Relaxed structures from a DFT study of Al-Ir divacancy in Al3Ir (P63/mmc)

They can include metastable forms and reference structures, such as a clean host or a free molecule. Learned potentials proposed many of the starting structures, and made any amorphous part.

A periodic cell (Al107Ir35), relaxed in r2SCAN:
142
Lattice="6.4076 -11.0984 0 -12.8153 0 0 0 0 -15.4911" pbc="T T T"
Al 4.261 -9.895 -14.884
Al -6.463 -6.147 -14.861
Al 2.169 -6.147 -14.86
Al -8.554 -2.454 -14.872
Al -4.363 -2.45 -14.882
Al 0.071 -2.45 -14.882
Al -4.297 -9.846 -14.84
Al 0.005 -9.846 -14.84
Al -4.256 -7.33 -13.668
Al -0.037 -7.33 -13.666
Al -2.146 -3.747 -13.733
Al -2.146 -11.054 -13.587
Ir -2.147 -8.606 -13.586
Ir -8.553 -4.922 -13.57
Ir -10.674 -1.203 -13.557
Ir -6.434 -1.203 -13.557
Ir -2.146 -1.239 -13.55
Al 2.125 -11.087 -13.531
Al 6.398 -11.087 -13.53
Ir -6.405 -8.607 -13.533
Ir 2.111 -8.607 -13.533
Al 4.261 -7.394 -13.527
Ir -4.359 -4.865 -13.504
Ir 0.068 -4.866 -13.503
Al -10.655 -3.66 -13.527
Al -6.452 -3.661 -13.527
Al -2.146 -6.117 -12.416
Al -4.242 -2.478 -12.251
Al -0.049 -2.478 -12.25
Al -4.272 -9.802 -12.228
Al -0.021 -9.802 -12.228
Al 4.261 -9.839 -12.234
Al -6.391 -6.143 -12.237
Al 2.099 -6.142 -12.237
Al -8.554 -2.403 -12.229
Al -6.423 -8.591 -10.975
Al 2.13 -8.591 -10.975
Al -2.146 -8.54 -11.014
Al -8.554 -4.914 -11
Al -4.254 -4.926 -10.995
Al -0.039 -4.927 -10.995
Al -10.712 -1.195 -11
Al -6.396 -1.196 -11
Al -2.146 -1.205 -10.993
Al -6.423 -11.059 -9.672
Al 2.13 -11.06 -9.672
Al -2.146 -11.044 -9.675
Ir -4.291 -9.824 -9.665
Ir -0.001 -9.823 -9.665
Ir 4.261 -9.833 -9.664
Al -4.28 -7.36 -9.665
Al -0.013 -7.36 -9.664
Ir -6.423 -6.135 -9.688
Ir -2.147 -6.127 -9.705
Ir 2.13 -6.135 -9.687
Al -10.699 -3.663 -9.681
Al -6.409 -3.663 -9.681
Al -2.146 -3.666 -9.698
Ir -8.554 -2.424 -9.683
Ir -4.274 -2.42 -9.692
Ir -0.019 -2.42 -9.691
Al -8.554 -7.367 -9.644
Al -2.147 -8.561 -8.353
Al -4.25 -4.9 -8.38
Al -0.043 -4.899 -8.38
Al -10.703 -1.167 -8.362
Al -6.405 -1.167 -8.362
Al -6.392 -8.617 -8.329
Al 2.099 -8.618 -8.329
Al -8.555 -4.877 -8.35
Al -2.147 -1.211 -8.347
Al 4.261 -9.859 -7.084
Al -6.392 -6.131 -7.126
Al 2.099 -6.132 -7.126
Al -4.277 -2.433 -7.117
Al -0.016 -2.432 -7.117
Al -8.554 -2.336 -7.115
Al -4.239 -9.825 -7.014
Al -0.055 -9.825 -7.015
Al -2.146 -6.118 -6.951
Ir -2.147 -8.553 -5.854
Ir -4.374 -4.825 -5.893
Ir 0.081 -4.825 -5.893
Ir -6.411 -8.573 -5.79
Ir 2.116 -8.574 -5.79
Al 4.26 -7.39 -5.823
Ir -8.555 -4.938 -5.8
Al -10.633 -3.659 -5.838
Al -6.475 -3.658 -5.838
Ir -10.696 -1.232 -5.837
Ir -6.413 -1.231 -5.836
Ir -2.147 -1.207 -5.792
Al -6.377 -11.047 -5.724
Al 2.084 -11.047 -5.724
Al -4.257 -7.287 -5.677
Al -0.037 -7.287 -5.676
Al -2.147 -3.744 -5.684
Al -2.147 -11.052 -5.553
Al -6.455 -6.144 -4.492
Al 2.161 -6.144 -4.491
Al -4.314 -2.493 -4.503
Al 0.022 -2.493 -4.503
Al -8.555 -2.408 -4.467
Al 4.261 -9.865 -4.444
Al -4.004 -9.644 -4.307
Al -0.287 -9.648 -4.308
Al -2.147 -6.916 -3.753
Al -4.215 -5.043 -3.368
Al -0.08 -5.042 -3.368
Al -10.734 -1.159 -3.295
Al -6.375 -1.162 -3.294
Al -6.353 -8.645 -3.232
Al 2.06 -8.646 -3.231
Al -8.554 -4.903 -3.248
Al -2.146 -1.35 -3.242
Al -2.146 -10.982 -2.436
Al -0.188 -7.38 -1.95
Al -6.399 -3.674 -1.983
Al 2.106 -3.674 -1.984
Ir -4.398 -9.925 -1.853
Ir 0.106 -9.926 -1.852
Ir 4.261 -9.87 -1.913
Al -4.105 -7.378 -1.948
Al 4.26 -7.407 -1.944
Ir -6.418 -6.149 -1.928
Ir 2.123 -6.149 -1.927
Al -2.146 -4.045 -1.899
Ir -4.215 -2.554 -1.939
Ir -0.076 -2.551 -1.939
Ir -8.554 -2.458 -1.935
Al -4.221 -0.073 -1.886
Al -0.071 -0.071 -1.886
Al -2.146 -8.893 -0.791
Al -10.569 -1.161 -0.657
Al -6.539 -1.161 -0.656
Al -6.393 -8.621 -0.623
Al 2.1 -8.621 -0.623
Al -8.555 -4.904 -0.644
Al -4.354 -4.949 -0.588
Al 0.061 -4.948 -0.588
Al -2.146 -1.383 -0.616
Al -2.147 -6.356 -0.014

A periodic cell (Al143Ir47), relaxed in r2SCAN:
190
Lattice="12.8153 -7.3989 0 0 14.7978 0 0 0 15.4911" pbc="T T T"
Al 12.657 -2.568 0.604
Al 8.528 -2.546 0.624
Al 4.213 -2.421 0.618
Al 10.782 1.114 0.635
Al 6.403 1.221 0.625
Al 4.362 4.868 0.583
Al 8.559 4.926 0.62
Al 12.792 5.017 0.621
Al 6.337 8.575 0.638
Al 2.105 8.678 0.578
Al 2.08 1.298 0.687
Al 10.677 8.602 0.81
Ir 0.06 2.532 1.801
Ir 10.692 -1.288 1.923
Ir 6.34 -1.218 1.931
Al 8.552 -0.062 1.928
Ir 8.545 2.397 1.932
Ir 4.296 2.524 1.931
Al 10.706 3.588 1.891
Al 2.136 4.028 1.935
Ir 10.644 6.02 1.855
Ir 6.382 6.155 1.927
Al 4.015 7.232 1.931
Ir 0.02 9.741 1.934
Ir 4.183 9.82 1.933
Ir 8.38 9.882 1.862
Al 2.082 11.094 1.936
Al 6.295 11.096 1.91
Ir 2.11 13.536 1.909
Al 4.194 0.064 1.982
Al 6.46 3.688 1.954
Al 0.276 7.134 1.989
Al 8.571 7.417 2.044
Al 10.586 -3.812 2.113
Al 12.749 7.417 2.199
Al 4.228 -2.441 3.25
Al 6.423 1.216 3.247
Al 10.764 1.158 3.232
Al 6.341 8.603 3.236
Al 8.515 -2.538 3.267
Al 1.939 1.487 3.346
Al 4.329 4.874 3.306
Al 8.622 4.92 3.262
Al 12.775 4.958 3.262
Al 2.116 8.656 3.319
Al 12.668 -2.785 3.402
Al 11.779 -5.539 3.879
Al 2.031 6.067 4.016
Al 10.708 6.46 4.341
Al 2.13 -1.118 4.439
Al 8.724 9.702 4.351
Al 6.428 -1.249 4.491
Al 10.687 -1.245 4.479
Al 4.276 2.411 4.496
Al 8.585 2.441 4.478
Al 6.433 6.138 4.485
Al 0.01 9.925 4.496
Al 4.261 9.891 4.496
Al 10.736 -3.698 5.59
Al 0.035 0.092 5.569
Al 2.066 3.706 5.596
Al 4.173 7.357 5.655
Al 0.052 7.465 5.726
Ir 4.35 -2.472 5.796
Ir 8.557 -2.456 5.809
Al 4.332 -0.02 5.838
Al 8.596 -0.001 5.823
Ir 2.256 1.229 5.848
Ir 6.464 1.205 5.797
Ir 10.71 1.288 5.792
Al 6.398 3.662 5.805
Al 10.684 3.776 5.75
Ir 8.5 4.893 5.809
Al 8.486 7.363 5.826
Ir 6.322 8.571 5.794
Al 6.464 11.036 5.753
Al 2.165 11.194 5.809
Ir 0.019 12.376 5.804
Ir 4.282 4.884 5.852
Ir 0 5.051 5.881
Ir 10.585 8.603 5.914
Ir 2.139 8.772 5.865
Al 12.813 -4.909 6.903
Al 2.127 6.152 6.985
Al 10.721 6.212 7.049
Al 8.599 -4.909 7.062
Al 6.442 -1.267 7.115
Al 10.739 -1.264 7.109
Al 2.103 -1.164 7.096
Al 4.219 2.502 7.123
Al 8.562 2.49 7.111
Al 6.338 6.16 7.109
Al 4.274 9.835 7.113
Al 0.013 9.898 7.116
Al 6.399 1.238 8.342
Al 10.685 1.229 8.342
Al 8.552 4.972 8.338
Al 12.806 4.957 8.348
Al 6.435 8.641 8.333
Al 4.258 12.33 8.34
Al 10.72 -6.141 8.382
Al 8.572 -2.469 8.353
Al 2.09 1.276 8.355
Al 0.043 4.903 8.36
Al 4.227 4.948 8.368
Al 2.133 8.608 8.361
Ir 8.549 -4.913 9.679
Al 6.41 -3.693 9.665
Al 10.697 -3.688 9.666
Ir 6.402 -1.229 9.677
Ir 10.671 -1.219 9.681
Al 0.001 0.002 9.67
Al 4.261 0 9.659
Al 8.535 0.008 9.673
Ir 0.011 2.468 9.653
Ir 4.269 2.468 9.693
Ir 8.53 2.472 9.681
Ir 12.799 2.465 9.679
Al 2.138 3.705 9.685
Al 6.396 3.715 9.667
Al 10.667 3.701 9.663
Ir 2.144 6.172 9.699
Ir 6.413 6.183 9.675
Ir 10.685 6.163 9.672
Al 0 7.395 9.662
Al 4.276 7.409 9.665
Al 8.556 7.416 9.664
Ir 4.277 9.872 9.682
Al 2.129 11.085 9.671
Ir 2.129 13.555 9.676
Al 10.682 -6.159 11.006
Al 8.552 -2.458 10.989
Al 2.144 1.232 10.991
Al 6.388 1.239 10.99
Al 10.677 1.236 10.991
Al 8.525 4.941 10.98
Al 12.807 4.917 10.986
Al 0.03 4.967 10.981
Al 4.234 4.956 10.992
Al 2.133 8.592 10.985
Al 6.398 8.629 10.982
Al 4.271 12.317 10.988
Al 2.128 -1.229 12.23
Al 6.402 -1.239 12.234
Al 10.717 -1.231 12.233
Al 0.022 2.507 12.21
Al 4.249 2.502 12.245
Al 8.538 2.466 12.239
Al 6.356 6.163 12.233
Al 10.673 6.155 12.224
Al 0.015 9.826 12.238
Al 4.249 9.824 12.239
Al 8.52 9.865 12.234
Al 2.127 6.166 12.39
Al 12.8 -7.384 13.53
Al 10.638 -3.727 13.546
Ir 8.515 -2.478 13.543
Ir 12.749 -2.496 13.504
Al 4.268 0.011 13.533
Al 8.552 -0.013 13.531
Al 10.687 3.691 13.54
Ir 4.31 4.892 13.514
Ir 8.548 4.911 13.535
Ir 12.809 4.955 13.541
Al 8.514 7.379 13.52
Ir 6.361 8.6 13.543
Ir 2.126 8.707 13.502
Al 2.131 11.139 13.547
Ir 4.271 -2.447 13.551
Ir 6.421 1.213 13.552
Ir 10.703 1.211 13.559
Ir 2.13 1.255 13.553
Al 6.424 3.673 13.565
Ir 10.645 8.611 13.563
Al 6.388 11.076 13.552
Al 2.118 3.747 13.678
Al 0.045 7.37 13.684
Al 4.202 7.363 13.686
Al 12.749 -4.979 14.82
Al 10.656 6.199 14.846
Al 10.631 -1.283 14.854
Al 2.111 -1.163 14.869
Al 6.404 -1.244 14.871
Al 4.262 2.43 14.873
Al 8.593 2.423 14.889
Al 12.81 2.513 14.871
Al 6.432 6.148 14.859
Al 8.526 9.785 14.867
Al 4.251 9.887 14.872
Al 2.105 6.111 15.447

A periodic cell (Al143Ir47), relaxed in r2SCAN:
190
Lattice="12.8153 -7.3989 0 0 14.7978 0 0 0 15.4911" pbc="T T T"
Al 8.606 -2.529 0.622
Al 4.22 -2.317 0.636
Al 1.971 1.148 0.604
Al 6.432 1.184 0.579
Al 10.689 1.16 0.619
Al 8.459 4.9 0.639
Al 4.262 5.044 0.584
Al 12.738 4.958 0.625
Al 2.124 8.634 0.626
Al 6.41 8.649 0.622
Al 0.028 4.852 0.689
Al 10.652 -6.15 0.811
Ir 0.087 2.485 1.802
Al 6.324 -3.62 1.892
Ir 2.095 -1.194 1.924
Ir 6.311 -1.153 1.935
Ir 10.642 -1.241 1.909
Al 8.513 -0.044 1.937
Ir 8.46 2.413 1.935
Ir 12.795 2.401 1.932
Al 2.421 3.536 1.936
Al 6.134 3.561 1.932
Al 10.621 3.604 1.912
Ir 10.613 6.016 1.864
Ir 6.386 6.15 1.928
Ir 2.198 6.158 1.932
Ir 4.212 9.901 1.933
Ir 8.399 9.908 1.856
Al 2.087 11.137 1.929
Al 4.18 0.371 1.991
Al 0.016 7.3 1.984
Al 8.573 7.415 2.044
Al 4.288 7.451 1.957
Al 12.672 7.374 2.11
Al 10.662 -3.765 2.203
Al 4.249 -2.356 3.233
Al 8.485 4.89 3.237
Al 2.128 8.655 3.248
Al 8.544 -2.512 3.263
Al 6.419 1.205 3.32
Al 10.679 1.183 3.252
Al 0.125 4.636 3.347
Al 12.739 4.944 3.268
Al 4.25 5.011 3.308
Al 6.437 8.707 3.264
Al 1.786 1.266 3.403
Al 11.772 -5.526 3.881
Al 4.135 2.424 4.018
Al 8.815 -5.053 4.341
Al 10.776 -1.297 4.44
Al 10.628 6.403 4.354
Al 6.464 -1.254 4.497
Al 2.129 -1.22 4.481
Al 8.561 2.445 4.497
Al 12.811 2.492 4.492
Al 2.091 6.198 4.497
Al 6.396 6.202 4.487
Al 4.271 9.914 4.479
Al 10.777 -3.715 5.572
Al 0.03 0.048 5.596
Al 2.107 3.635 5.597
Al 4.356 0.013 5.728
Al 6.323 3.635 5.657
Al 6.477 -3.733 5.752
Ir 4.335 -2.467 5.793
Ir 8.592 -2.472 5.805
Al 8.641 -0.023 5.809
Ir 10.713 1.304 5.798
Al 10.654 3.779 5.755
Ir 8.449 4.89 5.795
Ir 0.057 5.038 5.849
Al 4.235 7.41 5.807
Al 8.484 7.369 5.827
Al 0.013 7.461 5.838
Ir 6.351 8.614 5.811
Ir 2.139 8.695 5.798
Al 2.162 11.145 5.824
Ir 0.016 12.339 5.81
Ir 2.239 1.174 5.883
Ir 6.531 1.166 5.866
Ir 4.236 4.966 5.853
Ir 10.608 8.565 5.916
Al 0.02 2.454 6.905
Al 8.604 -4.92 7.049
Al 4.256 2.466 6.986
Al 10.723 -1.296 7.096
Al 2.14 -1.167 7.111
Al 6.443 -1.238 7.118
Al 8.519 2.483 7.114
Al 12.804 2.513 7.117
Al 2.14 6.102 7.124
Al 6.368 6.109 7.111
Al 10.727 6.202 7.065
Al 4.301 9.87 7.113
Al 4.271 -2.459 8.343
Al 8.56 -2.486 8.349
Al 10.672 1.222 8.341
Al 8.565 4.951 8.334
Al 2.136 8.622 8.344
Al 6.446 8.621 8.34
Al 10.722 -6.143 8.383
Al 6.386 1.243 8.362
Al 2.132 1.285 8.361
Al 0.014 4.873 8.356
Al 4.264 4.887 8.369
Al 0.012 12.358 8.354
Ir 8.544 -4.927 9.673
Al 10.682 -3.7 9.672
Ir 6.398 -1.246 9.681
Ir 10.668 -1.234 9.677
Al 0.019 0.01 9.668
Al 4.269 0.002 9.664
Al 8.529 0.001 9.672
Al 12.81 -0.009 9.661
Ir 0.007 2.475 9.654
Ir 4.282 2.47 9.7
Ir 8.553 2.468 9.683
Al 2.142 3.699 9.686
Al 6.418 3.698 9.667
Al 10.687 3.699 9.666
Ir 2.136 6.163 9.694
Ir 6.425 6.162 9.677
Ir 10.699 6.161 9.681
Al 4.28 7.382 9.669
Al 8.564 7.402 9.665
Ir 0.001 9.859 9.678
Ir 4.27 9.851 9.682
Al 2.139 11.087 9.674
Al 6.403 11.087 9.664
Ir 2.144 13.55 9.682
Al 10.686 -6.167 11.008
Al 8.526 -2.464 10.987
Al 2.181 1.243 10.983
Al 10.666 1.24 10.989
Al 6.372 1.251 10.986
Al 0.004 4.94 10.992
Al 4.273 4.888 10.993
Al 8.537 4.926 10.984
Al 2.131 8.613 10.992
Al 6.407 8.612 10.982
Al 0.012 12.335 10.991
Al 4.273 12.328 10.993
Al 2.157 -1.201 12.234
Al 6.382 -1.201 12.24
Al 10.679 -1.241 12.232
Al 0.046 2.465 12.211
Al 8.497 2.468 12.24
Al 12.807 2.465 12.235
Al 2.155 6.129 12.246
Al 6.379 6.122 12.235
Al 10.668 6.146 12.236
Al 4.269 9.86 12.241
Al 8.531 9.865 12.225
Al 4.268 2.459 12.391
Al 6.405 -3.688 13.541
Al 10.685 -3.72 13.532
Ir 8.56 -2.483 13.542
Al 8.576 -0.024 13.548
Ir 2.077 1.191 13.505
Ir 6.467 1.188 13.503
Ir 8.493 4.908 13.544
Ir 12.791 4.913 13.545
Ir 4.256 4.986 13.516
Al 0.008 7.391 13.534
Al 8.512 7.384 13.52
Al 12.771 7.377 13.547
Ir 6.392 8.647 13.537
Al 2.129 11.113 13.532
Ir 4.265 -2.435 13.561
Ir 10.696 1.223 13.552
Al 10.65 3.694 13.554
Ir 0.016 4.917 13.554
Al 4.258 7.427 13.567
Ir 10.644 8.613 13.565
Ir 2.125 8.653 13.554
Al 4.27 0.054 13.686
Al 2.167 3.66 13.679
Al 6.342 3.657 13.688
Al 12.742 -4.967 14.821
Al 8.56 9.828 14.847
Al 6.446 -1.261 14.872
Al 10.728 -1.288 14.87
Al 8.552 2.437 14.873
Al 12.805 2.468 14.872
Al 2.099 6.176 14.874
Al 6.405 6.197 14.861
Al 10.602 6.192 14.869
Al 4.259 9.93 14.89
Al 2.069 13.548 14.855
Al 4.209 2.468 15.448

A periodic cell (Al143Ir47), relaxed in r2SCAN:
190
Lattice="12.8153 -7.3989 0 0 14.7978 0 0 0 15.4911" pbc="T T T"
Al 8.54 -2.477 0.626
Al 1.979 1.133 0.604
Al 6.498 1.17 0.584
Al 10.696 1.228 0.621
Al 0.103 4.815 0.636
Al 8.474 4.877 0.639
Al 4.241 4.98 0.579
Al 10.664 8.554 0.625
Al 2.113 8.717 0.622
Al 6.349 8.678 0.619
Al 4.217 -2.4 0.689
Al 12.813 4.903 0.811
Ir 2.196 -1.167 1.801
Al 10.689 -3.76 1.929
Ir 10.681 -1.301 1.932
Ir 6.433 -1.174 1.931
Al 4.272 0.33 1.937
Ir 12.78 2.322 1.856
Ir 0.013 2.413 1.924
Ir 8.519 2.456 1.928
Al 6.151 3.533 1.931
Ir 2.157 6.043 1.935
Ir 6.32 6.122 1.934
Ir 10.517 6.184 1.863
Al 0.027 7.288 1.893
Al 4.218 7.396 1.938
Al 8.432 7.397 1.911
Ir 4.247 9.838 1.91
Ir 8.477 9.881 1.932
Al 6.331 -3.635 1.984
Al 8.597 -0.011 1.955
Al 2.412 3.436 1.99
Al 10.707 3.718 2.045
Al 12.722 7.289 2.112
Al 2.07 11.117 2.199
Al 8.559 -2.482 3.248
Al 0.085 4.859 3.233
Al 8.477 4.905 3.237
Al 4.075 -2.211 3.347
Al 6.466 1.176 3.307
Al 10.758 1.221 3.263
Al 4.253 4.957 3.32
Al 10.651 8.561 3.268
Al 2.097 8.659 3.264
Al 6.365 8.658 3.251
Al 1.989 0.914 3.403
Al 1.096 12.958 3.877
Al 4.167 2.368 4.017
Al 0.028 10.159 4.342
Al 10.859 6.003 4.352
Al 4.267 9.981 4.441
Al 6.412 -1.287 4.496
Al 10.722 -1.257 4.478
Al 8.57 2.44 4.486
Al 0.008 2.455 4.48
Al 2.147 6.228 4.497
Al 6.397 6.193 4.497
Al 8.564 9.851 4.492
Al 0.057 0.003 5.591
Al 4.202 0.008 5.597
Al 2.172 11.192 5.569
Al 6.309 3.659 5.655
Al 2.189 3.767 5.727
Ir 10.693 -6.154 5.81
Al 6.469 -3.718 5.839
Al 10.733 -3.699 5.824
Ir 4.393 -2.469 5.849
Ir 8.601 -2.494 5.798
Al 8.535 -0.036 5.805
Ir 10.636 1.195 5.81
Al 10.623 3.665 5.828
Ir 8.458 4.873 5.794
Ir 0.031 4.989 5.793
Al 8.6 7.338 5.754
Al 0.005 7.477 5.751
Al 4.301 7.497 5.81
Ir 6.487 8.627 5.797
Ir 2.155 8.678 5.805
Ir 6.419 1.186 5.853
Ir 2.136 1.353 5.883
Ir 12.722 4.904 5.915
Ir 4.275 5.075 5.866
Al 2.135 -1.208 6.903
Al 4.263 2.454 6.986
Al 0.043 9.913 7.05
Al 6.355 -1.196 7.123
Al 10.698 -1.208 7.112
Al 0.06 2.437 7.11
Al 8.474 2.462 7.11
Al 6.41 6.137 7.114
Al 2.15 6.199 7.117
Al 10.736 6.191 7.064
Al 8.579 9.832 7.116
Al 4.239 9.937 7.097
Al 8.535 -2.46 8.343
Al 10.689 1.274 8.339
Al 0.006 4.929 8.343
Al 8.571 4.943 8.334
Al 6.394 8.632 8.341
Al 2.127 8.657 8.349
Al 10.709 -6.167 8.354
Al 4.227 -2.422 8.356
Al 2.18 1.205 8.361
Al 6.363 1.25 8.369
Al 4.27 4.911 8.362
Al 0.041 12.358 8.383
Ir 8.539 -4.927 9.677
Ir 12.807 -4.917 9.681
Al 10.671 -3.69 9.674
Ir 2.147 -1.23 9.654
Ir 6.406 -1.23 9.694
Ir 10.666 -1.226 9.681
Al 0.018 0.013 9.667
Al 4.274 0.007 9.686
Al 8.533 0.017 9.668
Al 12.803 0.003 9.664
Ir 4.28 2.474 9.699
Ir 8.549 2.485 9.676
Al 2.137 3.697 9.663
Al 6.412 3.711 9.666
Al 10.692 3.717 9.665
Ir 2.12 6.165 9.68
Ir 6.414 6.174 9.683
Ir 10.685 6.187 9.68
Al 4.265 7.387 9.673
Al 8.547 7.407 9.666
Ir 0.006 9.864 9.673
Ir 4.266 9.857 9.677
Al 2.137 11.102 9.671
Al 6.397 11.1 9.66
Al 10.688 -6.156 10.991
Al 4.28 -2.466 10.992
Al 8.524 -2.459 10.991
Al 12.814 -2.462 10.992
Al 10.662 1.243 10.982
Al 2.167 1.269 10.982
Al 6.37 1.258 10.993
Al 4.269 4.894 10.986
Al 8.534 4.931 10.983
Al 2.128 8.617 10.987
Al 6.408 8.618 10.989
Al 0.003 12.34 11.007
Al 2.159 -1.191 12.21
Al 6.385 -1.196 12.246
Al 10.674 -1.232 12.24
Al 0.038 2.47 12.234
Al 8.492 2.465 12.234
Al 12.809 2.457 12.225
Al 2.152 6.128 12.239
Al 6.385 6.126 12.24
Al 10.656 6.166 12.235
Al 4.265 9.87 12.232
Al 8.539 9.86 12.235
Al 4.263 2.467 12.39
Al 6.405 -3.687 13.533
Al 10.689 -3.711 13.532
Ir 2.07 1.204 13.505
Ir 6.446 1.194 13.515
Ir 10.685 1.213 13.536
Al 10.651 3.68 13.521
Ir 8.497 4.902 13.544
Ir 4.262 5.008 13.503
Al 0.008 7.392 13.54
Al 4.267 7.441 13.548
Al 12.775 7.373 13.546
Ir 10.651 8.622 13.544
Ir 2.13 8.656 13.542
Al 2.121 11.115 13.531
Ir 8.557 -2.485 13.553
Ir 4.266 -2.443 13.554
Al 8.561 -0.025 13.565
Ir 0.024 4.912 13.56
Ir 12.781 4.912 13.564
Al 8.524 7.378 13.553
Ir 6.407 8.653 13.552
Al 4.254 0.048 13.679
Al 2.182 3.672 13.684
Al 6.339 3.665 13.687
Al 12.793 2.501 14.847
Al 2.07 13.519 14.82
Al 12.768 -4.981 14.855
Al 6.399 -1.269 14.874
Al 10.73 -1.275 14.889
Al 8.569 2.45 14.86
Al 10.663 6.088 14.868
Al 2.131 6.213 14.872
Al 6.387 6.189 14.873
Al 4.247 9.936 14.87
Al 8.54 9.856 14.871
Al 4.242 2.413 15.448

A periodic cell (Al143Ir47), relaxed in r2SCAN:
190
Lattice="12.8153 -7.3989 0 0 14.7978 0 0 0 15.4911" pbc="T T T"
Al 8.842 -2.388 0.446
Al 10.759 0.935 0.446
Al 2.106 1.277 0.487
Al 6.275 1.309 0.509
Al 4.22 4.935 0.487
Al 10.696 -6.158 0.584
Al 4.272 -2.417 0.602
Al 8.5 4.906 0.602
Al 12.794 4.906 0.601
Al 2.137 8.611 0.584
Al 6.419 8.663 0.601
Al 1.839 3.87 1.323
Al 10.769 -3.706 1.716
Al 4.117 2.554 1.735
Al 0.049 7.322 1.716
Al 8.489 0.03 1.829
Ir 8.56 -4.933 1.926
Al 6.467 -3.624 1.858
Ir 6.335 -1.173 1.948
Al 4.2 0.038 1.934
Ir 8.455 2.497 1.948
Al 10.643 3.609 1.858
Al 6.338 3.74 1.935
Ir 10.666 6.087 1.922
Ir 6.452 6.218 1.938
Al 12.799 7.314 1.914
Al 8.58 7.402 1.924
Al 4.336 7.454 1.914
Ir 0.008 9.85 1.926
Ir 4.333 9.915 1.922
Al 2.151 11.063 1.924
Ir 2.111 13.499 1.938
Ir 10.605 -1.19 2.033
Ir 0.003 2.318 2.003
Ir 2.265 6.236 2.003
Al 0.025 4.917 3.054
Al 10.705 -6.131 3.228
Al 4.28 -2.458 3.228
Al 8.594 -2.454 3.165
Al 2.065 1.245 3.228
Al 6.444 1.211 3.225
Al 10.693 1.182 3.166
Al 8.54 4.92 3.228
Al 12.787 4.882 3.232
Al 4.225 4.987 3.228
Al 2.118 8.591 3.228
Al 6.437 8.681 3.232
Al 4.292 2.454 4.404
Al 8.561 -4.901 4.47
Al 12.804 -4.889 4.492
Al 6.433 -1.253 4.468
Al 10.72 -1.257 4.499
Al 12.796 2.434 4.47
Al 8.573 2.453 4.468
Al 2.092 6.153 4.492
Al 6.406 6.191 4.471
Al 10.667 6.171 4.466
Al 4.26 9.872 4.465
Al 2.112 13.552 4.471
Al 4.265 0.005 5.748
Al 6.399 3.702 5.748
Al 12.809 -7.394 5.78
Al 6.399 -3.695 5.794
Al 10.68 -3.696 5.801
Ir 4.262 -2.458 5.796
Ir 8.539 -2.474 5.795
Al 8.549 -0.004 5.767
Al 12.812 -0.004 5.801
Ir 2.127 1.236 5.823
Ir 6.406 1.233 5.8
Ir 10.683 1.24 5.795
Al 2.143 3.695 5.765
Al 10.671 3.703 5.794
Ir 0.009 4.927 5.778
Ir 4.265 4.938 5.823
Ir 8.531 4.936 5.796
Ir 12.802 4.933 5.8
Al 4.263 7.401 5.78
Al 8.535 7.405 5.797
Ir 2.129 8.641 5.805
Ir 6.4 8.642 5.8
Ir 10.667 8.632 5.805
Al 2.126 11.102 5.797
Al 8.539 -4.932 7.107
Al 2.133 -1.223 7.106
Al 6.395 -1.22 7.098
Al 10.665 -1.226 7.125
Al 0.001 2.459 7.113
Al 4.269 2.467 7.106
Al 8.525 2.47 7.098
Al 12.812 2.468 7.107
Al 2.142 6.167 7.113
Al 6.397 6.162 7.106
Al 10.678 6.168 7.111
Al 4.269 9.864 7.111
Al 0 4.932 8.344
Al 10.676 -6.162 8.368
Al 8.526 -2.464 8.353
Al 2.132 1.238 8.369
Al 6.4 1.237 8.363
Al 10.668 1.246 8.353
Al 4.265 4.933 8.369
Al 8.539 4.937 8.359
Al 2.13 8.632 8.367
Al 6.41 8.628 8.364
Al 0.004 12.331 8.364
Al 4.265 12.332 8.359
Ir 6.388 -1.232 9.641
Ir 8.532 2.481 9.641
Ir 8.544 -4.932 9.655
Ir 12.806 -4.929 9.659
Al 6.409 -3.697 9.68
Al 10.674 -3.687 9.676
Ir 10.661 -1.223 9.682
Al 0.01 0.004 9.688
Al 4.262 0.005 9.675
Al 8.519 0.013 9.68
Al 12.801 -0.003 9.676
Ir 4.262 2.471 9.688
Al 2.124 3.705 9.694
Al 6.398 3.704 9.676
Al 10.677 3.696 9.68
Ir 2.128 6.171 9.658
Ir 6.419 6.169 9.652
Ir 10.689 6.165 9.668
Al 4.273 7.387 9.688
Al 8.555 7.402 9.688
Ir -0.001 9.863 9.655
Ir 4.277 9.856 9.668
Al 2.138 11.085 9.687
Ir 2.138 13.552 9.652
Al 10.717 -6.114 11.011
Al 4.274 -2.451 11.004
Al 12.797 -2.457 10.977
Al 8.568 -2.426 10.981
Al 10.656 1.19 10.981
Al 2.173 1.271 10.995
Al 6.344 1.269 11.007
Al 4.257 4.88 10.995
Al 8.531 4.922 11.004
Al 2.11 8.572 11.011
Al 6.41 8.63 11.008
Al 0.003 12.329 11.008
Al 8.564 -4.887 12.228
Al 2.151 -1.174 12.229
Al 6.416 -1.191 12.24
Al 8.511 2.437 12.24
Al 12.786 2.424 12.228
Al 6.363 6.122 12.23
Al 10.66 6.208 12.229
Al 4.225 9.86 12.229
Al 0.09 2.518 12.302
Al 2.136 6.061 12.301
Al 10.725 -1.261 12.419
Al 4.239 2.485 12.495
Ir 0.116 4.866 13.444
Ir 8.445 -2.523 13.465
Ir 4.227 -2.426 13.55
Ir 2.086 1.134 13.475
Ir 6.529 1.162 13.509
Ir 10.679 1.346 13.465
Al 10.637 3.754 13.51
Ir 4.331 5.025 13.476
Ir 8.486 4.95 13.55
Ir 12.762 4.974 13.546
Al 8.475 7.414 13.524
Ir 10.597 8.616 13.538
Ir 2.107 8.711 13.537
Ir 6.345 8.656 13.546
Al 2.088 11.15 13.524
Al 6.339 11.106 13.511
Al 12.754 -7.352 13.585
Al 8.666 -0.071 13.637
Al 4.199 7.428 13.585
Al 10.66 -3.657 13.746
Al 12.768 -0.007 13.746
Al 4.304 0.089 13.736
Al 6.345 3.627 13.736
Al 2.32 3.591 14.025
Al 8.521 -4.906 14.856
Al 2.1 -1.212 14.852
Al 6.491 -1.244 14.879
Al 8.593 2.399 14.878
Al 12.78 2.471 14.856
Al 6.371 6.186 14.852
Al 10.628 6.171 14.86
Al 4.241 9.906 14.86
Al 12.767 -4.724 14.972
Al 1.934 6.1 14.971
Al 11.764 -1.864 15.473
